Relaxed structures from a DFT study of SiMe2(NMe2)2 adsorbed on hydroxylated bixbyite Y2O3(111), with 3.1 bridging OH per nm²

They can include metastable forms and reference structures, such as a clean host or a free molecule. Learned potentials proposed many of the starting structures, and made any amorphous part.

A slab (C6H30N2O78SiY48), relaxed in r2SCAN+rVV10 with the first 49 atoms held:
165
Lattice="14.9658 0 0 -7.4829 12.9608 0 0 0 32" pbc="T T F"
H -1.825 3.313 5.002
H 5.525 9.718 5.001
H -3.696 12.884 5
H 0.259 6.599 5.153
H -1.896 9.438 5.152
H 1.629 9.884 5.155
O -1.912 3.443 5.949
O 5.454 9.578 5.948
O -3.539 12.895 5.947
O 0.044 6.606 6.089
O -1.782 9.615 6.089
O 1.737 9.692 6.09
O 3.625 6.319 6.573
O -3.821 6.657 6.573
O 0.195 12.936 6.573
O 10.947 0.073 6.771
O 9.253 3.142 6.771
O 2.075 3.438 6.77
O 5.58 3.372 6.772
O 7.615 6.438 6.772
O 9.425 9.44 6.77
Y -1.958 5.545 7.085
Y 3.656 8.487 7.086
Y -1.699 11.879 7.085
Y 3.739 2.058 7.239
Y 7.326 2.067 7.162
Y 11.31 2.204 7.24
Y 9.509 5.306 7.162
Y 5.612 5.577 7.162
Y 7.397 8.688 7.24
Y 1.765 5.472 7.426
Y -0.001 8.637 7.362
Y -3.624 8.691 7.426
Y 1.857 11.748 7.427
Y 0.221 2.395 7.503
Y -5.519 11.567 7.505
Y 5.295 11.95 7.504
O 1.839 0.818 7.775
O 13.335 1.179 7.775
O 7.274 10.954 7.776
O 5.481 0.798 8.087
O 11.531 4.343 8.086
O -0.264 4.528 8.118
O 5.435 7.81 8.087
O 3.69 10.464 8.118
O -3.429 10.92 8.118
O -1.657 7.545 8.301
O 1.773 7.75 8.301
O -0.12 10.617 8.302
O 7.575 2.313 9.311
O 5.711 5.243 9.309
O 9.172 5.396 9.313
O 11.025 1.926 9.48
O 3.639 2.443 9.471
O 7.783 8.579 9.479
O 2.042 5.156 9.639
O -4.04 8.609 9.644
O 1.993 12.149 9.648
O 0.228 2.148 9.733
O -5.737 11.685 9.734
O 5.505 12.08 9.734
Y 2.101 0.946 10.109
Y 13.091 1.343 10.109
Y 7.253 10.661 10.109
Y 5.62 1.342 10.184
Y 10.982 4.185 10.195
Y 5.849 7.412 10.194
Y 0.003 4.32 10.321
Y -3.741 10.793 10.32
Y 3.736 10.798 10.322
Y 7.491 4.319 10.385
Y 9.13 1.222 10.504
Y 3.974 4.441 10.472
Y 1.876 7.292 10.529
Y 9.339 7.293 10.499
Y -2.098 7.692 10.523
Y 0.228 10.934 10.535
O -0.222 6.484 10.904
O 1.976 9.517 10.911
O -1.753 9.913 10.908
O 4.026 0.027 11.008
O 12.928 3.471 11.01
O 5.494 9.455 11.009
O 7.185 0.055 11.188
O 11.329 6.196 11.172
O 3.941 6.703 11.178
O 5.772 3.229 11.377
O 9.274 3.381 11.414
O 7.393 6.333 11.416
O 13.181 0.864 12.347
O 1.638 1.105 12.347
O 7.622 10.979 12.348
O 0.265 4.122 12.533
O -4.05 10.671 12.524
O 3.779 11.121 12.533
O 9.533 0.82 12.605
O 3.419 4.277 12.567
O 9.488 7.856 12.595
O -1.82 7.806 12.84
O 1.64 7.46 12.856
O 0.198 10.637 12.859
Y -0.207 6.243 13.138
Y 2.18 9.652 13.146
Y -1.981 10.014 13.149
Y -1.765 3.158 13.211
Y 5.63 9.846 13.211
Y -3.867 12.904 13.211
Y 7.48 12.958 13.282
Y 3.653 6.426 13.404
Y -3.722 6.588 13.386
Y 0.081 12.897 13.415
Y 5.424 3.326 13.518
Y 11.321 0.135 13.567
Y 1.945 3.079 13.568
Y 9.345 3.053 13.617
Y 7.664 6.555 13.613
Y 9.182 9.74 13.562
O 9.459 5.273 13.834
O 7.312 2.167 13.893
O -2.061 5.197 13.895
O 5.689 5.493 13.894
O 4.019 8.562 13.889
O -1.953 12.142 13.886
O 3.798 1.965 14.099
O 11.368 2.293 14.122
O 7.292 8.687 14.125
O -0.054 2.029 14.562
O 5.748 11.894 14.563
O -5.7 11.988 14.564
O 1.919 5.199 14.711
O -3.853 8.769 14.681
O 2.031 11.976 14.715
H -0.289 2.035 15.493
H 5.865 11.682 15.493
H -5.567 12.197 15.492
H -3.693 8.789 15.628
H 1.813 5.332 15.656
H 1.966 11.808 15.658
H 6.383 2.766 15.941
H 10.679 4.904 16.089
H 5.467 4.279 16.161
H 6.454 7.81 16.23
H 8.701 7.995 16.237
H 9.78 1.508 16.312
H 11.207 3.256 16.275
N 9.126 3.502 16.348
N 7.726 6.145 16.331
H 9.79 6.606 16.329
H 5.612 6.279 16.395
H 8.043 1.694 16.584
C 6.193 3.605 16.619
C 10.486 3.989 16.642
C 6.482 6.838 16.731
C 8.852 7.014 16.698
C 9.021 2.111 16.823
Si 7.795 4.493 16.98
H 5.746 3.201 17.53
H 10.65 4.157 17.717
H 6.426 6.996 17.819
H 8.932 7.164 17.785
H 9.199 2.017 17.904
C 8.009 4.629 18.842
H 8.94 5.117 19.136
H 7.996 3.639 19.304
H 7.186 5.199 19.281

A slab (C6H30N2O78SiY48), relaxed in r2SCAN+rVV10 with the first 49 atoms held:
165
Lattice="14.9658 0 0 -7.4829 12.9608 0 0 0 32" pbc="T T F"
H -1.825 3.313 5.002
H 5.525 9.718 5.001
H -3.696 12.884 5
H 0.259 6.599 5.153
H -1.896 9.438 5.152
H 1.629 9.884 5.155
O -1.912 3.443 5.949
O 5.454 9.578 5.948
O -3.539 12.895 5.947
O 0.044 6.606 6.089
O -1.782 9.615 6.089
O 1.737 9.692 6.09
O 3.625 6.319 6.573
O -3.821 6.657 6.573
O 0.195 12.936 6.573
O 10.947 0.073 6.771
O 9.253 3.142 6.771
O 2.075 3.438 6.77
O 5.58 3.372 6.772
O 7.615 6.438 6.772
O 9.425 9.44 6.77
Y -1.958 5.545 7.085
Y 3.656 8.487 7.086
Y -1.699 11.879 7.085
Y 3.739 2.058 7.239
Y 7.326 2.067 7.162
Y 11.31 2.204 7.24
Y 9.509 5.306 7.162
Y 5.612 5.577 7.162
Y 7.397 8.688 7.24
Y 1.765 5.472 7.426
Y -0.001 8.637 7.362
Y -3.624 8.691 7.426
Y 1.857 11.748 7.427
Y 0.221 2.395 7.503
Y -5.519 11.567 7.505
Y 5.295 11.95 7.504
O 1.839 0.818 7.775
O 13.335 1.179 7.775
O 7.274 10.954 7.776
O 5.481 0.798 8.087
O 11.531 4.343 8.086
O -0.264 4.528 8.118
O 5.435 7.81 8.087
O 3.69 10.464 8.118
O -3.429 10.92 8.118
O -1.657 7.545 8.301
O 1.773 7.75 8.301
O -0.12 10.617 8.302
O 7.566 2.319 9.305
O 5.696 5.242 9.307
O 9.17 5.394 9.303
O 11.027 1.929 9.475
O 3.638 2.443 9.478
O 7.776 8.583 9.476
O 2.043 5.154 9.643
O -4.033 8.611 9.647
O 1.991 12.152 9.642
O 0.229 2.146 9.733
O -5.731 11.678 9.739
O 5.503 12.082 9.734
Y 2.1 0.941 10.109
Y 13.093 1.344 10.111
Y 7.251 10.665 10.111
Y 5.616 1.344 10.187
Y 10.993 4.193 10.186
Y 5.834 7.423 10.189
Y 0.002 4.319 10.322
Y -3.725 10.784 10.341
Y 3.73 10.805 10.323
Y 7.479 4.32 10.356
Y 9.129 1.221 10.476
Y 3.97 4.44 10.487
Y 1.873 7.288 10.529
Y 9.343 7.296 10.473
Y -2.102 7.695 10.547
Y 0.22 10.942 10.54
O -0.23 6.482 10.91
O 1.97 9.516 10.901
O -1.738 9.905 10.939
O 4.025 0.021 11.008
O 12.93 3.473 11.009
O 5.484 9.461 11.011
O 7.186 0.07 11.186
O 11.316 6.192 11.183
O 3.942 6.7 11.188
O 5.781 3.231 11.392
O 9.271 3.4 11.385
O 7.381 6.33 11.386
O 13.187 0.873 12.349
O 7.612 10.988 12.345
O 1.647 1.107 12.352
O 0.272 4.116 12.53
O 3.759 11.134 12.537
O 9.538 0.848 12.568
O 3.432 4.282 12.59
O 9.46 7.839 12.56
O -4.02 10.654 12.561
O 1.64 7.452 12.836
O -1.842 7.802 12.872
O 0.218 10.677 12.857
Y -0.21 6.232 13.143
Y 2.174 9.641 13.129
Y -1.762 3.158 13.215
Y 5.617 9.859 13.216
Y -1.926 10.01 13.226
Y -3.869 12.899 13.203
Y 14.963 -0.001 13.288
Y 3.651 6.429 13.42
Y -3.757 6.576 13.416
Y 0.098 12.924 13.423
Y 9.356 3.06 13.534
Y 5.447 3.334 13.541
Y 7.637 6.577 13.536
Y 11.313 0.159 13.569
Y 1.951 3.077 13.575
Y 9.168 9.72 13.556
O 7.35 2.211 13.929
O -2.071 5.196 13.88
O 9.383 5.267 13.92
O 5.702 5.5 13.926
O 4.003 8.569 13.88
O -1.947 12.17 13.891
O 3.813 1.964 14.112
O 11.353 2.323 14.098
O 7.269 8.673 14.087
O -0.048 2.034 14.566
O 5.741 11.906 14.56
O -5.701 11.981 14.559
O 1.862 5.225 14.699
O -4.042 8.636 14.705
O 2.026 12.115 14.722
H 0.741 8.427 15.021
H -0.284 2.04 15.497
H -1.503 7.351 15.507
H 0.978 10.138 15.52
H 5.842 11.699 15.493
H -5.569 12.156 15.495
H 1.779 5.348 15.648
H -3.849 8.713 15.639
H 1.874 11.996 15.662
C 0.558 9.173 15.811
H 5.895 0.195 16.029
N -0.881 9.314 16.036
H -3.212 11.417 15.957
H 7.495 0.886 16.291
C -1.422 7.995 16.39
H 1.096 8.805 16.7
C 6.706 0.279 16.754
H -2.424 8.077 16.814
C -3.075 11.061 16.981
H -0.796 7.486 17.138
N -0.261 11.923 17.11
H -3.774 10.243 17.172
Si -1.305 10.555 17.241
H 1.65 12.688 17.535
H 6.35 0.839 17.633
H -3.33 11.875 17.666
C 0.903 12.017 17.976
H 1.371 11.042 18.121
C -1.096 9.793 18.943
H 0.662 12.427 18.969
H -1.849 9.025 19.135
H -0.117 9.328 19.084
H -1.205 10.559 19.715

A slab (C6H30N2O78SiY48), relaxed in r2SCAN+rVV10 with the first 49 atoms held:
165
Lattice="14.9658 0 0 -7.4829 12.9608 0 0 0 32" pbc="T T F"
H -1.825 3.313 5.002
H 5.525 9.718 5.001
H -3.696 12.884 5
H 0.259 6.599 5.153
H -1.896 9.438 5.152
H 1.629 9.884 5.155
O -1.912 3.443 5.949
O 5.454 9.578 5.948
O -3.539 12.895 5.947
O 0.044 6.606 6.089
O -1.782 9.615 6.089
O 1.737 9.692 6.09
O 3.625 6.319 6.573
O -3.821 6.657 6.573
O 0.195 12.936 6.573
O 10.947 0.073 6.771
O 9.253 3.142 6.771
O 2.075 3.438 6.77
O 5.58 3.372 6.772
O 7.615 6.438 6.772
O 9.425 9.44 6.77
Y -1.958 5.545 7.085
Y 3.656 8.487 7.086
Y -1.699 11.879 7.085
Y 3.739 2.058 7.239
Y 7.326 2.067 7.162
Y 11.31 2.204 7.24
Y 9.509 5.306 7.162
Y 5.612 5.577 7.162
Y 7.397 8.688 7.24
Y 1.765 5.472 7.426
Y -0.001 8.637 7.362
Y -3.624 8.691 7.426
Y 1.857 11.748 7.427
Y 0.221 2.395 7.503
Y -5.519 11.567 7.505
Y 5.295 11.95 7.504
O 1.839 0.818 7.775
O 13.335 1.179 7.775
O 7.274 10.954 7.776
O 5.481 0.798 8.087
O 11.531 4.343 8.086
O -0.264 4.528 8.118
O 5.435 7.81 8.087
O 3.69 10.464 8.118
O -3.429 10.92 8.118
O -1.657 7.545 8.301
O 1.773 7.75 8.301
O -0.12 10.617 8.302
O 7.569 2.313 9.305
O 5.697 5.241 9.305
O 9.168 5.388 9.301
O 11.031 1.928 9.475
O 3.64 2.441 9.476
O 7.773 8.584 9.472
O 2.041 5.157 9.643
O -4.036 8.614 9.643
O 1.991 12.146 9.643
O 0.23 2.151 9.734
O -5.732 11.679 9.739
O 5.504 12.083 9.735
Y 2.101 0.942 10.11
Y 13.097 1.345 10.111
Y 7.252 10.664 10.113
Y 5.616 1.341 10.186
Y 10.993 4.193 10.185
Y 5.83 7.421 10.188
Y 0.004 4.324 10.326
Y -3.73 10.786 10.342
Y 3.733 10.803 10.323
Y 7.479 4.316 10.356
Y 9.134 1.218 10.471
Y 3.97 4.439 10.482
Y 1.874 7.29 10.534
Y 9.337 7.295 10.46
Y -2.107 7.699 10.541
Y 0.219 10.932 10.543
O -0.229 6.494 10.908
O 1.972 9.515 10.912
O -1.743 9.908 10.94
O 4.025 0.019 11.007
O 12.932 3.476 11.01
O 5.487 9.459 11.011
O 7.192 0.063 11.179
O 11.312 6.194 11.172
O 3.938 6.702 11.188
O 5.785 3.225 11.391
O 9.273 3.396 11.386
O 7.376 6.325 11.38
O 13.194 0.876 12.349
O 1.647 1.105 12.349
O 7.613 10.984 12.349
O 0.271 4.136 12.542
O 9.441 7.837 12.54
O 3.769 11.134 12.533
O 9.546 0.843 12.565
O 3.438 4.278 12.576
O -4.023 10.653 12.566
O 1.634 7.458 12.865
O -1.857 7.804 12.865
O 0.213 10.657 12.88
Y -0.224 6.259 13.14
Y 2.182 9.648 13.138
Y -1.756 3.163 13.215
Y 5.623 9.858 13.216
Y -1.95 10.01 13.232
Y -3.868 12.902 13.207
Y -7.479 12.958 13.287
Y 3.657 6.421 13.429
Y -3.778 6.583 13.402
Y 0.102 12.931 13.401
Y 9.358 3.057 13.535
Y 5.448 3.327 13.541
Y 7.631 6.575 13.529
Y 11.325 0.159 13.563
Y 1.959 3.084 13.575
Y 9.175 9.705 13.571
O 7.354 2.2 13.922
O -2.082 5.2 13.894
O 9.373 5.264 13.924
O 5.706 5.494 13.922
O 4.009 8.568 13.883
O -1.933 12.187 13.866
O 3.812 1.964 14.103
O 11.357 2.325 14.098
O 7.269 8.668 14.095
O -0.046 2.036 14.565
O 5.745 11.907 14.561
O -5.696 11.98 14.565
O 1.984 5.174 14.724
O -4.079 8.588 14.69
O 2.054 12.079 14.721
H -0.28 2.039 15.497
H -1.092 6.501 15.534
H 5.846 11.699 15.494
H -5.58 12.182 15.497
H -3.786 8.503 15.608
H 1.836 5.343 15.656
H 0.329 7.6 15.657
H -0.279 11.396 15.707
H 2.006 11.95 15.671
H -2.903 5.94 16.119
H 0.557 9.878 16.053
H -2.548 11.666 16.051
C -0.467 7.092 16.213
N -1.551 9.836 16.273
C -0.262 10.529 16.367
H 10.395 6.393 16.495
H -3.587 10.326 16.571
C -2.603 10.779 16.69
C -3.55 6.352 16.896
H 0.014 6.385 16.895
Si -1.52 8.303 17.16
N -3.12 7.676 17.331
H -0.047 10.884 17.387
H 11.41 5.639 17.732
H -2.482 11.097 17.738
H 9.95 8.315 17.993
C -3.995 8.19 18.375
H -3.652 9.159 18.737
H 0.296 8.824 18.784
C -0.773 8.612 18.852
H -4.042 7.505 19.233
H -1.238 9.45 19.376
H -0.894 7.725 19.479

A slab (C6H30N2O78SiY48), relaxed in r2SCAN+rVV10 with the first 49 atoms held:
165
Lattice="14.9658 0 0 -7.4829 12.9608 0 0 0 32" pbc="T T F"
H -1.825 3.313 5.002
H 5.525 9.718 5.001
H -3.696 12.884 5
H 0.259 6.599 5.153
H -1.896 9.438 5.152
H 1.629 9.884 5.155
O -1.912 3.443 5.949
O 5.454 9.578 5.948
O -3.539 12.895 5.947
O 0.044 6.606 6.089
O -1.782 9.615 6.089
O 1.737 9.692 6.09
O 3.625 6.319 6.573
O -3.821 6.657 6.573
O 0.195 12.936 6.573
O 10.947 0.073 6.771
O 9.253 3.142 6.771
O 2.075 3.438 6.77
O 5.58 3.372 6.772
O 7.615 6.438 6.772
O 9.425 9.44 6.77
Y -1.958 5.545 7.085
Y 3.656 8.487 7.086
Y -1.699 11.879 7.085
Y 3.739 2.058 7.239
Y 7.326 2.067 7.162
Y 11.31 2.204 7.24
Y 9.509 5.306 7.162
Y 5.612 5.577 7.162
Y 7.397 8.688 7.24
Y 1.765 5.472 7.426
Y -0.001 8.637 7.362
Y -3.624 8.691 7.426
Y 1.857 11.748 7.427
Y 0.221 2.395 7.503
Y -5.519 11.567 7.505
Y 5.295 11.95 7.504
O 1.839 0.818 7.775
O 13.335 1.179 7.775
O 7.274 10.954 7.776
O 5.481 0.798 8.087
O 11.531 4.343 8.086
O -0.264 4.528 8.118
O 5.435 7.81 8.087
O 3.69 10.464 8.118
O -3.429 10.92 8.118
O -1.657 7.545 8.301
O 1.773 7.75 8.301
O -0.12 10.617 8.302
O 7.578 2.309 9.314
O 5.707 5.24 9.308
O 9.172 5.388 9.31
O 11.021 1.924 9.483
O 3.639 2.442 9.475
O 7.781 8.58 9.475
O 2.045 5.16 9.64
O -4.038 8.607 9.642
O 0.232 2.148 9.731
O -5.736 11.684 9.735
O 5.506 12.078 9.73
O 1.992 12.154 9.65
Y 2.102 0.945 10.111
Y 13.094 1.341 10.102
Y 7.253 10.661 10.111
Y 5.618 1.34 10.187
Y 10.982 4.182 10.198
Y 5.838 7.417 10.186
Y 0.008 4.322 10.317
Y -3.743 10.79 10.324
Y 3.735 10.799 10.319
Y 7.492 4.308 10.377
Y 9.132 1.224 10.518
Y 3.972 4.442 10.48
Y 1.877 7.296 10.536
Y 9.345 7.293 10.481
Y -2.105 7.683 10.533
Y 0.228 10.934 10.533
O -0.224 6.487 10.909
O 1.976 9.521 10.91
O -1.754 9.905 10.908
O 4.027 0.021 11.012
O 12.936 3.469 10.992
O 5.494 9.455 11.008
O 7.185 0.057 11.193
O 11.317 6.19 11.185
O 3.943 6.703 11.189
O 5.773 3.23 11.381
O 9.274 3.391 11.432
O 7.388 6.334 11.388
O 13.188 0.856 12.337
O 1.641 1.105 12.35
O 7.622 10.976 12.351
O 0.277 4.12 12.523
O -4.048 10.658 12.533
O 3.785 11.13 12.522
O 9.526 0.82 12.623
O 3.427 4.285 12.581
O 9.478 7.846 12.576
O 0.191 10.639 12.849
O 1.638 7.465 12.857
O -1.838 7.801 12.858
Y -0.206 6.239 13.143
Y -1.973 10.011 13.144
Y -1.748 3.147 13.184
Y 2.182 9.666 13.151
Y 5.629 9.851 13.214
Y -3.867 12.899 13.218
Y 7.485 12.954 13.285
Y 3.649 6.431 13.422
Y -3.747 6.581 13.417
Y 0.076 12.896 13.417
Y 5.432 3.327 13.525
Y 7.636 6.575 13.532
Y 11.328 0.133 13.56
Y 1.947 3.08 13.573
Y 9.178 9.723 13.574
Y 9.352 3.053 13.652
O 7.307 2.175 13.897
O -2.067 5.182 13.858
O 9.384 5.285 13.917
O 5.706 5.494 13.926
O 4.014 8.569 13.875
O -1.954 12.137 13.888
O 3.802 1.965 14.101
O 11.385 2.304 14.088
O 7.284 8.671 14.103
O -0.055 2.028 14.559
O 5.746 11.9 14.563
O -5.698 11.981 14.564
O 1.876 5.211 14.699
O -3.924 8.703 14.706
O 2.049 11.902 14.686
H -0.311 2.034 15.486
H 5.853 11.7 15.497
H -5.574 12.181 15.495
H 1.791 5.337 15.648
H 1.978 11.737 15.63
H -3.759 8.698 15.652
H 11.798 5.022 15.796
H 7.181 3.719 16.001
H 7.835 1.483 16.181
H 12.041 2.102 16.215
N 9.146 3.1 16.429
H 8.287 5.027 16.434
H 10.396 5.916 16.411
H 9.521 1.023 16.49
C 8.006 3.998 16.662
C 11.199 5.231 16.692
C 8.732 1.728 16.759
C 11.86 2.29 17.279
Si 10.564 3.625 17.378
H -3.122 5.723 17.425
H 7.645 3.947 17.7
H 11.58 1.351 17.759
H 8.496 1.603 17.827
H 12.78 2.646 17.752
H 9.739 5.926 18.788
N 10.155 3.885 19.04
C 9.637 5.141 19.537
H 10.442 1.892 19.636
H 8.573 5.072 19.808
C 10.022 2.824 20.014
H 8.971 2.635 20.283
H 10.181 5.461 20.437
H 10.553 3.076 20.943
